Relaxed structures: amorphous SiO2/HfO2 with an oxide layer of 75% Ho and 25% Ga

Each slab has the added oxide between SiO2 below and HfO2 above. Learned potentials melted, quenched and relaxed it. DFT then relaxed only its middle, for up to 12 steps.

A slab (Ga2Hf24Ho6O108Si24), relaxed in r2SCAN:
164
Lattice="10.5 0 0 0 10.5 0 0 0 29" pbc="T T F"
O 6.786 10.088 5.299
O 1.712 0.873 5.427
O 9.535 0.22 5.504
O 4.285 0.281 5.492
O 4.627 8.132 5.558
O 4.343 5.45 5.805
O 7.779 2.079 5.858
O 3.583 2.873 5.851
O 2.183 6.984 5.873
Si 5.308 9.598 5.909
Si 8.001 0.454 6.037
Si 3.167 1.306 6.059
Si 0.483 0.132 6.239
O 9.868 6.897 6.183
Si 3.774 6.914 6.269
O 8.024 4.979 6.449
O 0.832 9.074 6.512
Si 4.42 4.039 6.633
Si 0.841 7.464 6.661
Si 7.532 3.424 6.782
O 5.934 3.531 6.84
Si 8.569 6.41 7.072
O 7.524 7.674 7.314
O 5.565 9.463 7.506
O 7.997 10.326 7.566
O 0.487 0.898 7.685
O 3.092 1.121 7.665
O 3.866 6.94 7.914
O 8.294 2.97 8.133
O 3.903 4.361 8.148
Si 7.041 9.083 8.068
O 1.005 6.893 8.185
Si 1.804 0.98 8.63
O 9.058 6.115 8.583
Si 3.947 5.738 9.021
O 1.729 2.543 9.277
Si 10.425 6.403 9.285
O 0.366 4.891 9.573
O 7.472 8.825 9.6
Si 7.945 2.906 9.756
O 2.249 10.458 9.759
O 5.237 6.033 9.925
Si 1.547 3.926 10.032
O 6.882 1.734 10.148
O 7.196 4.312 10.106
O 2.783 5.147 10.15
O 9.955 7.511 10.37
O 9.321 2.641 10.615
Si 8.391 8.039 10.712
Si 6.484 5.523 10.892
O 4.778 0.379 10.998
Si 3.155 0.13 11.139
O 7.502 6.753 11.13
Si 5.948 1.448 11.476
O 1.11 3.701 11.599
O 3.074 8.996 11.588
O 5.125 2.797 11.847
O 8.642 9.056 11.904
Si 9.971 3.269 11.998
O 2.422 1.104 12.124
O 9.058 4.585 12.185
O 5.843 5.174 12.336
Ho 2.454 5.422 12.493
O 6.944 1.137 12.726
Si 5.235 3.836 13.102
Si 3.042 8.63 13.114
O 10.157 2.395 13.328
O 0.741 6.141 13.276
Si 9.22 9.052 13.443
Ga 9.389 5.783 13.463
O 3.422 7.163 13.504
O 3.7 4.203 13.605
O 0.247 9.55 13.56
Ho 1.332 0.906 14.018
O 9.086 7.523 14.025
O 3.026 9.755 14.164
Si 7.088 0.666 14.337
O 8.192 9.969 14.275
O 5.89 3.365 14.448
O 5.611 0.13 14.659
O 9.444 5.061 15.137
Ho 0.463 6.796 15.429
O 3.133 1.541 15.5
O 7.596 1.608 15.588
Ho 9.361 2.972 15.638
Ho 4.064 3.53 15.805
Ho 3.789 6.906 15.85
O 0.458 1.554 15.888
O 2.128 5.314 15.941
Hf 4.139 10.325 15.905
O 1.955 8.251 16.038
O 5.259 5.474 16.424
O 5.164 8.476 16.422
O 5.228 0.42 17.458
O 0.234 3.485 17.542
O 5.496 3.169 17.585
O 8.077 3.37 17.572
O 0.21 6.788 17.599
Hf 1.32 1.522 17.69
O 2.806 3.301 17.728
O 7.566 6.908 17.726
Ga 6.632 8.588 17.697
O 0.252 10.164 17.719
O 2.791 10.3 17.678
Hf 6.682 5.001 17.761
O 7.735 10.135 17.793
Hf 6.831 1.568 17.93
O 2.929 6.805 17.924
Hf 1.561 5.044 18.029
Hf 1.51 8.58 18.043
O 5.337 8.586 19.091
O 0.016 1.601 19.241
Hf 9.435 3.391 19.211
O 5.322 5.206 19.217
Hf 9.243 6.84 19.209
Hf 9.32 10.191 19.201
Hf 4.172 10.447 19.244
Hf 4.168 3.248 19.262
Hf 4.23 6.912 19.385
O 0.05 5.113 19.473
O 0.028 8.457 19.486
O 2.831 1.564 19.643
O 5.418 1.59 19.577
O 8.05 1.589 19.594
O 8.002 5.043 19.604
O 2.807 4.992 19.715
O 2.825 8.636 19.715
O 8.069 8.522 19.751
O 9.184 3.314 21.349
O 9.183 6.813 21.349
O 9.183 10.313 21.35
O 3.933 3.318 21.352
O 3.934 6.817 21.351
O 3.933 10.316 21.352
O 1.405 3.314 21.548
O 6.656 3.314 21.546
O 1.406 6.816 21.546
O 6.654 6.814 21.545
O 1.405 10.316 21.547
O 6.654 10.314 21.545
Hf 2.518 1.566 21.835
Hf 7.768 1.564 21.831
Hf 2.518 5.067 21.835
Hf 7.769 5.064 21.832
Hf 2.519 8.566 21.834
Hf 7.768 8.565 21.832
Hf 5.183 3.314 22.937
Hf 10.431 3.314 22.935
Hf 5.182 6.813 22.935
Hf 10.431 6.813 22.935
Hf 5.182 10.313 22.936
Hf 10.432 10.313 22.936
O 3.884 1.567 23.31
O 9.133 1.567 23.307
O 3.884 5.071 23.311
O 9.134 5.066 23.308
O 3.885 8.567 23.31
O 9.134 8.565 23.307
O 1.076 1.564 23.359
O 6.326 1.564 23.358
O 1.075 5.064 23.357
O 6.326 5.063 23.357
O 1.076 8.565 23.359
O 6.327 8.563 23.355

A slab (Ga2Hf24Ho6O108Si24), relaxed in r2SCAN:
164
Lattice="10.5 0 0 0 10.5 0 0 0 29" pbc="T T F"
O 7.659 10.104 5.247
O 9.969 1.146 5.344
O 10.209 9.089 5.257
O 5.078 9.391 5.322
O 5.818 1.536 5.362
O 4.571 6.675 5.438
O 2.568 8.235 5.457
O 1.618 2.688 5.607
Si 6.171 0 5.823
O 4.926 4.071 5.809
O 2.42 5.132 5.848
Si 9.177 10.267 5.777
Si 4.148 8.184 5.911
O 7.561 3.459 5.997
Si 1.2 8.951 5.971
O 1.77 10.483 5.983
Si 0.911 1.338 6.113
Si 6.017 2.934 6.201
Si 4.015 5.354 6.226
Si 1.333 4.062 6.442
O 10.188 4.301 6.449
Si 8.727 3.839 7.086
O 0.701 8.116 7.275
O 9.097 10.41 7.417
O 6.209 0.022 7.453
O 4.386 8.223 7.534
O 0.667 1.459 7.713
O 5.759 2.565 7.772
O 4.184 5.686 7.835
O 8.077 5.046 7.947
O 1.819 3.884 7.964
O 8.884 2.545 8.059
Si 9.695 1.157 8.303
Si 5.887 1.155 8.563
Si 4.749 7.035 8.594
O 6.361 6.863 8.805
Si 0.97 7.788 8.81
O 2.195 9.061 8.807
O 1.559 6.303 8.991
O 4.557 0.238 9.218
Si 1.596 4.718 9.338
Si 7.332 5.621 9.257
Si 3.551 9.512 9.701
O 10.056 0.643 9.785
O 6.814 1.567 9.836
O 4.24 7.965 9.905
O 6.785 4.304 10
O 0.145 4.422 10.034
O 0.085 8.352 10
Ga 0.918 10.023 10.195
O 8.235 6.466 10.313
O 2.696 4.286 10.413
O 4.798 2.8 10.774
Si 6.432 2.891 10.771
O 2.609 10.124 10.923
Si 3.886 3.933 11.452
Si 10.242 4.045 11.544
O 9.712 2.522 11.584
O 4.735 5.225 11.8
Si 8.374 6.489 11.902
O 7.012 2.921 12.249
O 9.122 5.044 12.194
O 9.119 7.833 12.345
O 9.813 10.422 12.523
O 0.952 4.209 12.599
Si 10.03 1.516 12.826
O 3.325 3.282 12.903
O 7.106 6.295 12.913
O 1.145 1.64 13.093
O 1.022 8.391 13.115
Si 10.003 8.92 13.132
O 3.231 6.864 13.211
Si 1.793 3.096 13.412
Hf 5.125 6.2 13.496
Ho 7.679 4.097 13.887
Si 2.438 8.084 13.871
O 3.302 9.409 14.041
O 9.258 2.173 14.09
O 5.518 4.53 14.474
O 9.519 8.904 14.679
O 6.327 9.795 14.736
O 1.788 3.314 15.02
O 9.78 5.089 14.993
Ga 4.591 10.038 15.134
O 4.986 7.199 15.313
O 1.987 7.561 15.421
Ho 4.001 3.305 15.52
O 3.945 1.188 15.555
Ho 10.343 6.869 15.829
Hf 7.87 9.45 15.779
Ho 9.989 3.149 15.868
O 7.875 3.746 16.13
O 8.322 7.566 16.49
O 8.452 0.637 16.556
Hf 3.624 7.27 16.626
O 3.353 5.239 16.803
O 4.124 9.339 16.936
Ho 2.614 0.553 17.288
O 3.312 2.673 17.623
O 1.003 9.595 17.603
O 0.729 2.641 17.691
O 0.748 5.821 17.658
O 6.144 2.373 17.81
O 6.802 9.362 17.822
Hf 7.249 4.106 17.941
O 6.121 5.874 17.85
Hf 2.134 4.236 18.083
Hf 7.585 0.941 18.323
Hf 7.58 7.337 18.307
O 8.575 2.765 18.739
O 8.591 5.548 18.685
O 3.995 7.509 18.72
O 3.782 0.341 19.094
Hf 5.048 9.355 19.073
O 9.28 7.942 19.162
O 9.253 0.411 19.316
Hf 0.226 9.436 19.349
Ho 4.665 2.364 19.411
Hf 10.362 2.214 19.471
O 3.499 4.462 19.536
Hf 4.921 5.86 19.53
Hf 10.377 6.139 19.455
O 0.791 4.189 19.844
O 6.272 0.536 19.864
O 1.186 0.732 19.929
O 6.195 4.204 19.887
O 6.277 7.645 19.916
O 1.156 7.65 19.961
O 5.105 2.419 21.574
O 10.354 2.416 21.57
O 5.108 5.917 21.573
O 10.359 5.919 21.573
O 5.108 9.42 21.574
O 10.357 9.421 21.573
O 2.383 2.418 21.772
O 7.633 2.417 21.769
O 2.386 5.917 21.771
O 7.636 5.918 21.767
O 2.386 9.418 21.77
O 7.634 9.418 21.777
Hf 1.272 0.667 22.055
Hf 6.522 0.668 22.059
Hf 1.272 4.168 22.057
Hf 6.522 4.168 22.056
Hf 1.274 7.668 22.056
Hf 6.523 7.667 22.058
Hf 3.857 2.417 23.161
Hf 9.109 2.416 23.157
Hf 3.86 5.916 23.16
Hf 9.108 5.916 23.158
Hf 3.859 9.418 23.159
Hf 9.112 9.416 23.161
O 5.156 0.669 23.532
O 10.407 0.668 23.53
O 5.155 4.166 23.53
O 10.405 4.167 23.527
O 5.156 7.666 23.531
O 10.407 7.669 23.529
O 2.714 0.668 23.583
O 7.966 0.669 23.585
O 2.713 4.168 23.585
O 7.964 4.168 23.581
O 2.716 7.668 23.582
O 7.965 7.665 23.584

A slab (Ga2Hf24Ho6O108Si24), relaxed in r2SCAN:
164
Lattice="10.5 0 0 0 10.5 0 0 0 30" pbc="T T F"
O 7.376 3.233 5.423
O 6.539 0.26 5.831
Si 7.037 1.801 6.208
O 9.09 5.178 6.323
O 6.461 5.6 6.377
Si 7.638 4.477 6.464
O 8.537 1.467 6.736
O 4.227 7.091 6.837
O 10.352 9.984 6.792
O 5.668 2.308 6.948
O 6.605 8.215 6.895
O 0.634 2.072 7.016
Si 6.073 9.755 7.047
O 10.481 7.232 7.051
Si 5.798 6.813 7.206
O 4.453 9.65 7.184
Si 9.944 0.983 7.322
O 2.06 8.692 7.318
O 3.15 3.108 7.413
O 0.946 4.693 7.424
Si 10.15 5.696 7.448
Si 0.469 8.68 7.568
Si 3.575 8.362 7.654
Si 1.544 3.213 7.754
O 7.687 3.846 7.962
Si 4.573 2.698 8.073
O 6.627 10.364 8.463
O 5.784 6.479 8.813
O 9.738 0.863 8.923
O 9.519 5.755 8.941
O 4.537 1.378 9.029
O 5.279 3.87 8.988
O 3.736 7.984 9.243
O 0.088 8.867 9.15
O 1.504 2.949 9.341
Si 6.876 3.673 9.346
Si 5.978 0.838 9.595
O 6.973 2.12 9.821
Si 10.257 10.244 9.941
Si 4.853 7.082 9.996
O 7.454 4.753 10.38
Si 8.973 5.321 10.39
O 1.078 0.428 10.577
Si 1.76 1.921 10.703
O 4.134 5.877 10.748
O 9.922 4.095 10.811
O 5.843 0.087 10.973
O 9.104 9.914 11.004
O 5.646 7.968 11.094
O 3.158 1.59 11.407
O 1.843 4.998 11.568
O 9.083 6.406 11.578
Si 0.548 4.122 11.943
O 0.967 2.574 12.046
Si 5.717 9.333 11.961
Si 3.303 5.501 12.059
Si 8.527 10.265 12.452
O 8.356 1.363 12.61
O 4.093 4.286 12.751
O 7.173 9.333 12.752
O 3.098 6.829 12.979
O 0.481 7.318 13.039
O 4.574 9.616 13.015
Si 9.693 6.341 13.101
Ho 3.174 0.621 13.304
O 6.291 2.796 13.316
O 10.395 4.79 13.305
O 9.421 9.602 13.601
Si 1.891 7.504 13.835
Si 7.649 2.089 13.915
Si 4.938 3.505 13.884
O 1.951 9.172 13.959
O 8.611 6.661 14.217
O 4.027 2.275 14.523
O 8.508 3.231 14.678
Ga 0.34 9.719 14.708
O 7.429 0.814 14.905
Ho 7.75 8.644 15.01
O 5.241 4.515 15.104
O 0.67 0.918 15.324
O 1.73 6.832 15.266
Ho 0.191 3.482 15.509
O 2.314 4.093 15.998
Ho 7.373 4.84 16.012
O 9.835 9.009 16.152
O 7.162 7.014 16.384
O 6.271 9.529 16.494
Hf 4.143 3.142 16.627
O 9.579 4.93 16.641
O 4.228 7.175 16.637
O 6.272 2.862 16.749
Hf 2.676 5.98 16.847
Hf 6.949 0.891 16.939
Hf 10.405 0.47 17.244
O 10.146 2.445 17.331
O 3.552 1.553 17.583
Ho 9.496 7.159 17.598
Hf 5.701 7.918 17.667
O 8.555 0.223 17.892
O 3.935 4.593 17.994
O 1.264 6.567 18.058
O 8.068 5.434 18.541
O 1.2 10.385 18.486
O 6.06 0.913 18.634
Hf 9.412 3.87 18.638
O 7.664 7.977 18.769
O 4.627 9.319 18.986
Hf 4.106 0.809 19.33
O 4.831 6.722 19.282
O 0.566 4.434 19.359
O 10.287 8.02 19.548
O 8.158 2.721 19.628
O 4.813 2.748 19.935
Hf 4.415 4.771 20.037
Ga 6.57 2.144 20.106
Hf 0.953 6.267 20.132
Ho 7.809 9.758 20.165
Hf 7.638 6.498 20.299
Hf 0.954 9.543 20.316
O 2.316 7.94 20.498
O 2.778 0.156 20.733
Hf 4.363 8.222 20.653
O 6.212 5.217 20.833
O 2.737 5.411 20.806
O 9.74 10.494 20.81
O 6.144 0.516 20.916
O 9.52 5.924 20.852
O 6.389 8.045 20.924
O 0.913 4.132 22.494
O 4.407 4.133 22.492
O 7.91 4.137 22.488
O 0.908 9.383 22.49
O 4.416 9.384 22.488
O 7.906 9.385 22.491
O 0.909 1.408 22.69
O 4.412 1.408 22.684
O 7.91 1.413 22.675
O 0.912 6.658 22.686
O 4.41 6.66 22.682
O 7.91 6.66 22.683
Hf 2.659 0.295 22.973
Hf 6.162 0.293 22.973
Hf 9.658 0.295 22.974
Hf 2.661 5.543 22.978
Hf 6.159 5.545 22.973
Hf 9.66 5.546 22.973
Hf 0.91 2.881 24.078
Hf 4.412 2.877 24.075
Hf 7.91 2.879 24.07
Hf 0.91 8.129 24.074
Hf 4.412 8.129 24.073
Hf 7.909 8.13 24.075
O 6.158 4.17 24.444
O 9.658 4.173 24.445
O 2.66 9.422 24.442
O 6.159 9.421 24.449
O 9.655 9.422 24.446
O 2.662 1.73 24.501
O 6.165 1.728 24.498
O 9.655 1.731 24.501
O 2.659 4.171 24.452
O 2.662 6.981 24.501
O 6.159 6.979 24.5
O 9.66 6.981 24.499

A slab (Ga2Hf24Ho6O108Si24), relaxed in r2SCAN:
164
Lattice="10.5 0 0 0 10.5 0 0 0 29" pbc="T T F"
O 6.931 1.698 5.182
O 6.355 4.455 5.412
O 7.755 9.486 5.407
O 8.863 3.273 5.531
O 6.727 7.056 5.681
Si 7.271 3.165 5.826
O 9.401 7.14 5.769
Si 6.895 0.259 5.984
O 0.881 2.665 6.019
O 5.298 10.439 5.986
O 4.234 6.1 6.096
Si 8.002 7.991 6.068
Si 5.842 5.8 6.227
O 1.516 6.285 6.235
O 3.029 1.208 6.604
O 3.01 3.944 6.627
Si 10.006 3.238 6.668
Si 2.876 5.554 6.82
Si 10.464 6.344 6.776
Si 2.219 2.569 6.938
O 10.113 4.796 7.114
Si 4.367 0.51 7.19
O 7.133 3.147 7.439
O 7.339 0.576 7.543
O 8.03 8.326 7.653
O 6.109 5.636 7.814
O 9.803 2.257 7.987
O 5.075 1.674 8.092
O 10.271 7.116 8.199
O 4.183 9.731 8.152
Si 6.678 1.872 8.309
O 2.779 5.827 8.42
O 1.797 2.549 8.518
Si 8.895 7.682 8.858
Si 0.331 2.506 9.239
Si 6.323 6.285 9.275
O 7.912 6.613 9.521
O 5.456 7.711 9.461
Si 4.269 8.854 9.542
O 2.817 8.148 9.634
O 7.038 1.987 9.853
Si 2.569 6.556 9.87
O 9.384 8.798 9.88
O 10.495 3.895 9.977
O 0.178 1.373 10.405
O 6.029 5.19 10.377
O 1.057 6.275 10.411
O 4.458 9.713 10.964
O 7.389 10.088 10.975
Si 0.415 4.974 11.095
O 3.5 6.088 11.072
Si 7.113 1.168 11.227
Si 8.683 9.159 11.263
Si 9.971 1.1 11.834
O 9.566 5.48 11.831
O 8.452 1.742 11.966
O 1.53 4.205 12.044
O 5.728 1.271 12.059
O 8.226 7.851 12.052
O 9.8 10.004 12.064
Ho 5.198 5.682 12.176
Si 4.719 10.487 12.387
Si 8.599 6.417 12.71
O 0.156 1.652 13.176
O 3.493 0.546 13.291
O 7.21 5.858 13.294
Si 2.378 4.372 13.409
O 5.631 9.691 13.546
O 4.014 4.403 13.563
O 4.257 7.317 13.718
O 1.927 5.87 13.971
O 9.56 6.852 14.011
O 8.77 3.869 14.103
O 1.568 8.308 14.206
Ga 9.177 2.202 14.343
Si 2.775 7.213 14.383
O 1.771 3.427 14.572
Ho 1.855 1.259 14.655
Si 0.024 7.961 14.742
Ga 5.526 8.339 14.804
O 7.639 1.185 14.892
O 9.837 9.37 14.966
Ho 5.365 0.662 15.388
Ho 8.355 5.193 15.573
Ho 5.01 5.189 15.712
O 6.518 6.993 15.661
O 10.255 1.461 15.81
O 3.549 1.683 15.928
O 3.126 6.834 15.925
O 0.209 7.136 16.141
O 4.292 9.123 16.079
O 6.812 9.516 16.082
Ho 1.471 5.086 16.23
Hf 8.656 10.479 16.156
O 10.046 4.171 16.539
O 6.638 4 16.568
O 3.469 4.247 16.714
Hf 6.969 7.951 17.505
O 8.48 1.381 17.642
O 8.752 8.92 17.61
O 1.623 1.37 17.664
O 8.449 6.398 17.748
O 5.116 6.577 17.716
Hf 3.658 8.05 17.699
O 5.272 1.561 17.763
Hf 10.295 2.517 17.759
Hf 3.294 2.566 17.773
O 1.802 6.714 18.034
Hf 10.306 7.629 18.091
Hf 7.056 2.661 18.252
O 1.395 3.873 18.266
O 5.674 9.026 18.592
O 8.89 3.595 18.826
O 3.269 9.671 18.808
O 0.597 9.194 18.857
O 3.677 4.233 19.332
Hf 1.558 0.302 19.422
Hf 5.074 0.268 19.412
O 6.61 4.256 19.438
Hf 1.955 5.361 19.494
Hf 8.401 5.372 19.498
Hf 5.139 5.594 19.5
O 3.391 1.51 19.796
O 0.109 1.647 19.787
O 10.323 6.362 19.752
O 6.664 1.492 19.886
O 3.466 6.812 19.911
O 6.893 6.795 19.872
O 1.636 0.33 21.55
O 5.138 0.33 21.549
O 8.634 0.324 21.547
O 1.63 5.579 21.547
O 5.136 5.581 21.544
O 8.639 5.574 21.545
O 8.636 2.85 21.741
O 1.637 2.855 21.738
O 5.136 2.856 21.735
O 1.636 8.105 21.739
O 5.135 8.107 21.736
O 8.637 8.101 21.738
Hf 3.386 1.739 22.03
Hf 6.885 1.737 22.031
Hf 10.386 1.736 22.03
Hf 3.384 6.991 22.028
Hf 6.885 6.988 22.026
Hf 10.385 6.985 22.031
Hf 1.635 4.323 23.129
Hf 5.136 4.324 23.126
Hf 8.636 4.322 23.13
Hf 1.636 9.572 23.131
Hf 5.137 9.573 23.13
Hf 8.636 9.57 23.13
O 3.386 0.364 23.501
O 6.886 0.364 23.505
O 10.384 0.362 23.502
O 3.384 5.614 23.497
O 6.885 5.615 23.497
O 10.383 5.612 23.506
O 3.386 3.174 23.556
O 6.883 3.174 23.556
O 10.387 3.171 23.556
O 3.387 8.422 23.557
O 6.885 8.422 23.553
O 10.386 8.421 23.558

A slab (Ga2Hf24Ho6O108Si24), relaxed in r2SCAN:
164
Lattice="10.5 0 0 0 10.5 0 0 0 29" pbc="T T F"
O 0.493 5.216 5.108
O 2.573 7.153 5.296
O 10.473 7.84 5.551
O 10.097 2.412 5.711
Si 1.056 6.641 5.733
O 5.292 7.533 5.816
O 3.752 9.564 5.848
O 7.954 8.522 5.961
Si 0.107 3.94 6.1
Si 3.743 7.962 6.148
O 7.368 5.939 6.176
O 5.491 1.182 6.314
Si 6.806 7.455 6.431
O 10.063 10.273 6.438
Si 9.496 8.738 6.503
O 2.925 1.389 6.587
Si 4.159 0.345 6.74
O 8.011 1.134 6.848
Si 9.605 1.288 6.82
O 1.523 3.655 6.804
O 6.892 3.44 6.968
O 9.396 4.462 7.038
Si 6.64 1.864 7.245
Si 7.82 4.749 7.201
O 1.114 6.364 7.325
Si 2.595 2.684 7.478
O 3.295 7.754 7.712
O 3.906 3.559 7.797
O 6.683 7.696 8.043
O 9.544 8.254 8.064
O 10.08 1.79 8.314
O 5.128 5.672 8.265
O 4.412 10.347 8.276
Si 2.109 6.927 8.457
O 7.615 5.301 8.72
O 6.284 1.548 8.811
O 2.072 2.208 8.914
Si 4.027 4.717 8.918
Si 6.416 6.373 8.928
O 2.729 5.614 9.216
O 0.678 10.205 9.243
Si 0.729 1.329 9.382
Si 10.452 8.73 9.382
Si 5.298 0.422 9.455
O 1.276 7.766 9.524
O 4.657 4.026 10.239
O 6.142 9.864 10.262
O 6.345 6.823 10.501
O 4.456 1.303 10.569
O 9.562 8.517 10.675
O 0.481 1.702 10.937
Si 4.601 2.774 11.248
O 4.278 8.188 11.714
Si 5.743 7.567 11.796
Ho 6.789 0.516 11.902
O 8.82 0.568 12.009
O 5.899 2.619 12.209
O 3.319 3.03 12.203
Si 10.103 1.462 12.3
O 2.897 5.72 12.338
Ho 9.217 7.651 12.52
O 6.772 8.637 12.591
O 9.944 5.673 12.661
O 9.602 2.934 12.806
Si 2.776 4.3 13.05
O 5.619 6.365 12.965
O 1.325 8.737 13.046
Hf 2.914 7.574 13.058
Si 10.235 4.303 13.438
O 0.44 0.681 13.493
O 1.314 3.97 13.535
O 5.944 0.507 13.965
Si 0.598 9.707 14.174
O 6.885 4.401 14.317
Si 6.474 5.968 14.277
O 7.865 6.782 14.271
Ga 6.008 9.229 14.271
Ho 5.667 2.584 14.425
O 3.755 4.143 14.434
O 9.682 8.863 14.36
O 4.323 8.479 14.546
O 2.429 6.717 14.819
O 9.791 4.385 15.01
O 1.281 9.759 15.64
Ga 8.179 4.159 15.689
O 5.631 6.238 15.67
O 7.02 8.998 15.768
Si 3.368 3.846 16.017
Hf 3.828 7.158 16.028
Ho 8.766 7.693 15.961
O 7.293 2.602 16.193
O 1.987 3.052 16.151
O 4.645 2.943 16.424
O 3.243 5.239 16.936
O 8.038 5.569 16.898
O 2.573 7.713 17.626
O 10.246 1.028 17.717
O 10.488 7.528 17.73
Ho 6.316 9.57 17.696
O 4.98 0.764 17.764
Hf 1.087 2.608 17.817
O 0.016 4.457 17.842
O 5.122 7.685 17.797
Ho 1.217 9.681 17.762
Hf 6.266 2.403 17.88
Hf 6.592 6.206 18.132
O 7.846 8.059 18.124
O 5.746 4.4 18.218
Hf 1.47 5.942 18.177
O 2.299 1.121 18.339
O 7.447 0.642 18.533
O 2.332 3.83 18.876
O 7.969 2.954 19.058
Hf 3.881 0.657 19.429
Hf 9.157 1.045 19.352
Hf 9.253 4.387 19.419
Hf 9.331 7.695 19.392
Hf 3.845 7.88 19.426
Hf 4.094 4.466 19.458
O 2.661 9.475 19.544
O 8.031 6.004 19.59
O 2.775 6.157 19.67
O 10.088 9.614 19.707
O 4.933 2.537 19.821
O 10.455 2.64 19.881
O 0.123 6.102 19.886
O 5.286 6.212 19.916
O 5.227 9.534 19.861
O 4.055 0.857 21.543
O 9.306 0.854 21.539
O 4.056 4.361 21.545
O 9.307 4.356 21.535
O 4.055 7.857 21.546
O 9.304 7.855 21.536
O 1.335 0.854 21.742
O 6.585 0.853 21.729
O 1.337 4.353 21.739
O 6.586 4.354 21.73
O 1.336 7.855 21.741
O 6.582 7.851 21.737
Hf 0.223 2.603 22.024
Hf 5.47 2.603 22.02
Hf 0.223 6.104 22.021
Hf 5.468 6.101 22.028
Hf 0.222 9.603 22.024
Hf 5.47 9.604 22.023
Hf 2.809 0.854 23.131
Hf 8.056 0.851 23.121
Hf 2.808 4.353 23.132
Hf 8.058 4.351 23.12
Hf 2.808 7.854 23.133
Hf 8.059 7.85 23.122
O 4.106 2.607 23.497
O 6.912 2.601 23.544
O 9.354 2.606 23.495
O 4.105 6.104 23.507
O 6.913 6.099 23.55
O 9.354 6.101 23.492
O 4.107 9.606 23.501
O 6.914 9.604 23.545
O 9.355 9.6 23.495
O 1.663 2.604 23.556
O 1.662 6.104 23.552
O 1.664 9.604 23.555

A slab (Ga2Hf24Ho6O108Si24), relaxed in r2SCAN:
164
Lattice="10.5 0 0 0 10.5 0 0 0 29" pbc="T T F"
O 1.396 0.926 5.185
O 4.021 1.155 5.226
O 2.792 8.955 5.231
O 6.609 2.054 5.38
O 0.823 3.657 5.49
Si 2.76 0.124 5.645
O 9.337 1.757 5.632
O 4.261 6.503 5.682
O 4.731 3.863 5.755
Si 0.438 2.083 5.875
Si 5.057 2.26 5.913
O 1.676 6.366 6.079
Si 2.963 7.455 6.062
O 9.622 5.495 6.291
Si 7.914 2.068 6.385
Si 0.707 5.04 6.428
Si 5.08 5.308 6.48
O 6.716 5.609 6.492
O 8.079 3.522 7.089
Si 8.201 5.135 7.061
O 2.84 0.066 7.264
O 0.707 1.94 7.457
O 5.08 1.998 7.526
O 3.342 8.028 7.539
O 7.493 1.018 7.576
O 5.368 9.921 7.839
O 1.086 4.467 7.941
O 4.499 5.243 8.009
Si 3.788 9.513 8.032
Si 6.01 0.874 8.255
O 8.447 5.785 8.518
Si 0.792 3.009 8.66
O 1.091 7.807 9.106
Si 4.59 5.669 9.526
O 2.148 2.942 9.594
O 5.98 6.485 9.575
O 3.39 9.319 9.595
Si 7.604 6.484 9.726
O 10.001 0.18 9.773
O 10.133 2.807 9.772
O 6.087 1.098 9.871
O 8.224 7.931 9.864
Si 2.445 7.999 9.908
O 3.423 6.677 10.113
O 4.48 4.189 10.21
Ho 10.081 8.708 10.334
Si 9.827 1.47 10.672
Si 3.168 3.365 10.77
O 7.701 5.615 11.142
O 8.304 1.709 11.182
Si 6.793 1.308 11.329
O 1.719 8.472 11.372
O 3.515 2.021 11.57
O 2.646 4.578 11.813
O 0.114 1.216 12.111
O 6.669 7.79 12.097
O 6.495 10.381 12.196
O 5.183 5.621 12.342
Si 6.765 6.198 12.333
O 6.074 2.294 12.405
Si 3.55 5.627 12.646
O 8.936 9.322 12.598
Si 7.335 9.079 12.817
Si 2.343 8.577 12.888
Hf 4.447 0.994 13.003
O 2.927 7.051 13.01
O 3.417 9.748 12.965
Hf 10.233 0.156 13.697
O 7.308 5.697 13.763
O 1.073 8.835 13.906
O 3.691 4.916 14.132
Ho 5.775 3.899 14.168
O 4.145 2.412 14.269
O 7.013 8.697 14.377
O 8.75 0.976 14.692
O 1.15 4.129 14.83
O 5.17 0.245 14.914
O 1.084 0.97 15.027
Si 2.618 4.609 15.326
Ga 5.406 9.034 15.327
O 3.886 8.046 15.437
O 9.964 6.066 15.493
Ho 7.836 6.881 15.677
Si 10.451 4.575 15.843
O 5.851 5.37 15.942
Ho 0.989 7.747 15.963
O 6.334 2.766 16.063
O 9.207 3.57 16.069
O 2.485 6.036 16.101
O 9.368 8.523 16.084
Ho 4.296 1.651 16.335
Hf 8.156 1.772 16.407
O 3.315 3.639 16.373
Ga 4.431 6.593 16.372
Si 1.024 0.769 16.605
O 6.106 8.082 16.829
O 1.14 9.702 17.013
O 10.041 1.08 17.29
O 7.69 0.068 17.433
O 0.58 4.584 17.387
O 2.064 1.576 17.57
Hf 6.154 4.217 17.731
O 7.821 5.669 17.812
Hf 9.531 9.477 17.8
O 4.682 0.058 17.901
O 4.42 5.56 17.971
O 7.772 3.008 18.22
O 4.807 2.786 18.417
O 0.29 7.76 18.358
Ho 2.584 3.97 18.458
Hf 9.395 4.156 18.499
Hf 6.313 9.428 18.466
O 8.199 8.455 18.904
O 3.03 7.904 19.143
O 0.03 2.932 19.474
Hf 4.323 1.143 19.601
Hf 1.075 1.32 19.616
Hf 7.702 6.64 19.641
Hf 4.33 6.558 19.707
O 5.934 7.81 19.655
O 10.424 10.068 19.739
Hf 1.313 8.388 19.848
O 2.717 2.399 19.949
O 6.178 5.23 19.953
O 9.357 5.419 20.027
O 6.016 0.098 20.112
O 2.79 5.29 20.14
O 2.59 10.317 20.105
O 0.929 1.275 21.747
O 4.439 1.275 21.749
O 0.934 6.526 21.747
O 4.437 6.524 21.748
O 7.931 6.525 21.748
O 7.929 1.275 21.75
O 0.934 3.995 21.936
O 4.436 3.994 21.938
O 7.938 3.995 21.94
O 4.433 9.245 21.947
O 7.928 9.244 21.949
O 0.929 9.246 21.95
Hf 2.685 5.109 22.225
Hf 6.186 5.111 22.225
Hf 9.685 5.109 22.226
Hf 2.681 10.357 22.231
Hf 6.181 10.362 22.236
Hf 9.678 10.358 22.233
Hf 0.932 2.522 23.33
Hf 4.434 2.523 23.332
Hf 7.933 2.523 23.334
Hf 0.93 7.769 23.337
Hf 4.432 7.769 23.336
Hf 7.928 7.769 23.337
O 2.682 1.223 23.703
O 6.182 1.227 23.713
O 9.679 1.223 23.706
O 2.682 3.665 23.75
O 2.681 6.47 23.703
O 6.183 6.472 23.707
O 9.682 6.472 23.705
O 6.184 3.669 23.751
O 9.686 3.667 23.756
O 2.681 8.912 23.759
O 6.179 8.916 23.765
O 9.677 8.913 23.761
